Relaxed surfaces of VC (Fm-3m)

Miller indices refer to the conventional cell with roughly a = 4.2 Å. A slab's termination, or an adsorbate's site, needn't be the most stable one. Unless it was free, the lattice is the bulk crystal's, which may come from another functional.

A (100) slab with N added as an adsorbate (C16NV16), relaxed in RPBE with the first 16 atoms held:
33
Lattice="5.9093 0 0 0 5.9093 0 0 0 20.8277" pbc="T T F"
C 1.477 1.477 5.987
C 4.432 1.477 5.987
C 1.477 4.432 5.987
C 4.432 4.432 5.987
V 0 0 6.162
V 2.955 0 6.162
V 0 2.955 6.162
V 2.955 2.955 6.162
C 0 0 8.089
C 2.955 0 8.089
C 0 2.955 8.089
C 2.955 2.955 8.089
V 1.477 1.477 8.171
V 4.432 1.477 8.171
V 1.477 4.432 8.171
V 4.432 4.432 8.171
V 0 0.027 10.092
V 2.955 2.938 10.139
V 2.955 0.028 10.172
C 1.478 1.471 10.242
C 4.431 1.471 10.242
V 0 2.923 10.187
C 1.473 4.439 10.231
C 4.437 4.439 10.231
V 1.548 1.51 12.215
V 4.361 1.51 12.215
V 1.502 4.391 12.151
V 4.407 4.391 12.151
C 0 3.012 12.273
C 2.955 0.002 12.389
C 2.955 2.948 12.36
C 0 5.824 12.811
N 0 0.938 13.568
